Relaxed structures from a DFT study of a single Cu adatom on Cu(100) with Ta in a quarter of its top layer

They can include metastable forms and reference structures, such as a clean host or a free molecule. Learned potentials proposed many of the starting structures, and made any amorphous part.

A clean slab (Cu76Ta4), relaxed in r2SCAN+rVV10 with the first 32 atoms held:
80
Lattice="10.0709 0 0 0 10.0709 0 0 0 22.6" pbc="T T F"
Cu 0 0 2
Cu 2.518 0 2
Cu 5.035 0 2
Cu 7.553 0 2
Cu 0 2.518 2
Cu 2.518 2.518 2
Cu 5.035 2.518 2
Cu 7.553 2.518 2
Cu 0 5.035 2
Cu 2.518 5.035 2
Cu 5.035 5.035 2
Cu 7.553 5.035 2
Cu 0 7.553 2
Cu 2.518 7.553 2
Cu 5.035 7.553 2
Cu 7.553 7.553 2
Cu 1.259 1.259 3.78
Cu 3.776 1.259 3.78
Cu 6.294 1.259 3.78
Cu 8.812 1.259 3.78
Cu 1.259 3.776 3.78
Cu 3.776 3.776 3.78
Cu 6.294 3.776 3.78
Cu 8.812 3.776 3.78
Cu 1.259 6.294 3.78
Cu 3.776 6.294 3.78
Cu 6.294 6.294 3.78
Cu 8.812 6.294 3.78
Cu 1.259 8.812 3.78
Cu 3.776 8.812 3.78
Cu 6.294 8.812 3.78
Cu 8.812 8.812 3.78
Cu 0 0 5.561
Cu 2.518 0 5.569
Cu 5.035 0 5.561
Cu 7.553 0 5.569
Cu 0 2.518 5.569
Cu 2.518 2.518 5.557
Cu 5.035 2.518 5.569
Cu 7.553 2.518 5.557
Cu 0 5.035 5.561
Cu 2.518 5.035 5.569
Cu 5.035 5.035 5.561
Cu 7.553 5.035 5.569
Cu 0 7.553 5.569
Cu 2.518 7.553 5.557
Cu 5.035 7.553 5.569
Cu 7.553 7.553 5.557
Cu 1.255 1.255 7.36
Cu 3.78 1.255 7.36
Cu 6.291 1.255 7.36
Cu 8.816 1.255 7.36
Cu 1.255 3.78 7.36
Cu 3.78 3.78 7.36
Cu 6.291 3.78 7.36
Cu 8.816 3.78 7.36
Cu 1.255 6.291 7.36
Cu 3.78 6.291 7.36
Cu 6.291 6.291 7.36
Cu 8.816 6.291 7.36
Cu 1.255 8.816 7.36
Cu 3.78 8.816 7.36
Cu 6.291 8.816 7.36
Cu 8.816 8.816 7.36
Cu 2.518 0 9.073
Cu 7.553 0 9.073
Cu 0 2.518 9.073
Cu 5.035 2.518 9.073
Cu 2.518 5.035 9.073
Cu 7.553 5.035 9.073
Cu 0 7.553 9.073
Cu 5.035 7.553 9.073
Cu 2.518 2.518 9.202
Cu 7.553 2.518 9.202
Cu 2.518 7.553 9.202
Cu 7.553 7.553 9.202
Ta 0 0 9.378
Ta 5.035 0 9.378
Ta 0 5.035 9.378
Ta 5.035 5.035 9.378

A clean slab (Cu76Ta4), relaxed in PBEsol with the first 32 atoms held:
80
Lattice="10.08 0 0 0 10.08 0 0 0 22.6203" pbc="T T F"
Cu 0 0 2.002
Cu 2.52 0 2.002
Cu 5.04 0 2.002
Cu 7.56 0 2.002
Cu 0 2.52 2.002
Cu 2.52 2.52 2.002
Cu 5.04 2.52 2.002
Cu 7.56 2.52 2.002
Cu 0 5.04 2.002
Cu 2.52 5.04 2.002
Cu 5.04 5.04 2.002
Cu 7.56 5.04 2.002
Cu 0 7.56 2.002
Cu 2.52 7.56 2.002
Cu 5.04 7.56 2.002
Cu 7.56 7.56 2.002
Cu 1.26 1.26 3.784
Cu 3.78 1.26 3.784
Cu 6.3 1.26 3.784
Cu 8.82 1.26 3.784
Cu 1.26 3.78 3.784
Cu 3.78 3.78 3.784
Cu 6.3 3.78 3.784
Cu 8.82 3.78 3.784
Cu 1.26 6.3 3.784
Cu 3.78 6.3 3.784
Cu 6.3 6.3 3.784
Cu 8.82 6.3 3.784
Cu 1.26 8.82 3.784
Cu 3.78 8.82 3.784
Cu 6.3 8.82 3.784
Cu 8.82 8.82 3.784
Cu 0 0 5.564
Cu 2.52 0 5.572
Cu 5.04 0 5.564
Cu 7.56 0 5.572
Cu 0 2.52 5.572
Cu 2.52 2.52 5.558
Cu 5.04 2.52 5.572
Cu 7.56 2.52 5.558
Cu 0 5.04 5.564
Cu 2.52 5.04 5.572
Cu 5.04 5.04 5.564
Cu 7.56 5.04 5.572
Cu 0 7.56 5.572
Cu 2.52 7.56 5.558
Cu 5.04 7.56 5.572
Cu 7.56 7.56 5.558
Cu 1.257 1.257 7.364
Cu 3.783 1.257 7.364
Cu 6.297 1.257 7.364
Cu 8.823 1.257 7.364
Cu 1.257 3.783 7.364
Cu 3.783 3.783 7.364
Cu 6.297 3.783 7.364
Cu 8.823 3.783 7.364
Cu 1.257 6.297 7.364
Cu 3.783 6.297 7.364
Cu 6.297 6.297 7.364
Cu 8.823 6.297 7.364
Cu 1.257 8.823 7.364
Cu 3.783 8.823 7.364
Cu 6.297 8.823 7.364
Cu 8.823 8.823 7.364
Cu 2.52 0 9.082
Cu 7.56 0 9.082
Cu 0 2.52 9.082
Cu 5.04 2.52 9.082
Cu 2.52 5.04 9.082
Cu 7.56 5.04 9.082
Cu 0 7.56 9.082
Cu 5.04 7.56 9.082
Cu 2.52 2.52 9.2
Cu 7.56 2.52 9.2
Cu 2.52 7.56 9.2
Cu 7.56 7.56 9.2
Ta 0 0 9.354
Ta 5.04 0 9.354
Ta 0 5.04 9.354
Ta 5.04 5.04 9.354

A clean slab (Cu76Ta4), relaxed in RPBE with the first 32 atoms held:
80
Lattice="10.3891 0 0 0 10.3891 0 0 0 23.3142" pbc="T T F"
Cu 0 0 2.063
Cu 2.597 0 2.063
Cu 5.194 0 2.063
Cu 7.792 0 2.063
Cu 0 2.597 2.063
Cu 2.597 2.597 2.063
Cu 5.194 2.597 2.063
Cu 7.792 2.597 2.063
Cu 0 5.194 2.063
Cu 2.597 5.194 2.063
Cu 5.194 5.194 2.063
Cu 7.792 5.194 2.063
Cu 0 7.792 2.063
Cu 2.597 7.792 2.063
Cu 5.194 7.792 2.063
Cu 7.792 7.792 2.063
Cu 1.299 1.299 3.9
Cu 3.896 1.299 3.9
Cu 6.493 1.299 3.9
Cu 9.09 1.299 3.9
Cu 1.299 3.896 3.9
Cu 3.896 3.896 3.9
Cu 6.493 3.896 3.9
Cu 9.09 3.896 3.9
Cu 1.299 6.493 3.9
Cu 3.896 6.493 3.9
Cu 6.493 6.493 3.9
Cu 9.09 6.493 3.9
Cu 1.299 9.09 3.9
Cu 3.896 9.09 3.9
Cu 6.493 9.09 3.9
Cu 9.09 9.09 3.9
Cu 0 0 5.733
Cu 2.597 0 5.742
Cu 5.194 0 5.733
Cu 7.792 0 5.742
Cu 0 2.597 5.742
Cu 2.597 2.597 5.73
Cu 5.194 2.597 5.742
Cu 7.792 2.597 5.73
Cu 0 5.194 5.733
Cu 2.597 5.194 5.742
Cu 5.194 5.194 5.733
Cu 7.792 5.194 5.742
Cu 0 7.792 5.742
Cu 2.597 7.792 5.73
Cu 5.194 7.792 5.742
Cu 7.792 7.792 5.73
Cu 1.294 1.294 7.592
Cu 3.901 1.294 7.592
Cu 6.488 1.294 7.592
Cu 9.095 1.294 7.592
Cu 1.294 3.901 7.592
Cu 3.901 3.901 7.592
Cu 6.488 3.901 7.592
Cu 9.095 3.901 7.592
Cu 1.294 6.488 7.592
Cu 3.901 6.488 7.592
Cu 6.488 6.488 7.592
Cu 9.095 6.488 7.592
Cu 1.294 9.095 7.592
Cu 3.901 9.095 7.592
Cu 6.488 9.095 7.592
Cu 9.095 9.095 7.592
Cu 2.597 0 9.358
Cu 7.792 0 9.358
Cu 0 2.597 9.358
Cu 5.194 2.597 9.358
Cu 2.597 5.194 9.358
Cu 7.792 5.194 9.358
Cu 0 7.792 9.358
Cu 5.194 7.792 9.358
Cu 2.597 2.597 9.482
Cu 7.792 2.597 9.482
Cu 2.597 7.792 9.482
Cu 7.792 7.792 9.482
Ta 0 0 9.59
Ta 5.194 0 9.59
Ta 0 5.194 9.59
Ta 5.194 5.194 9.59
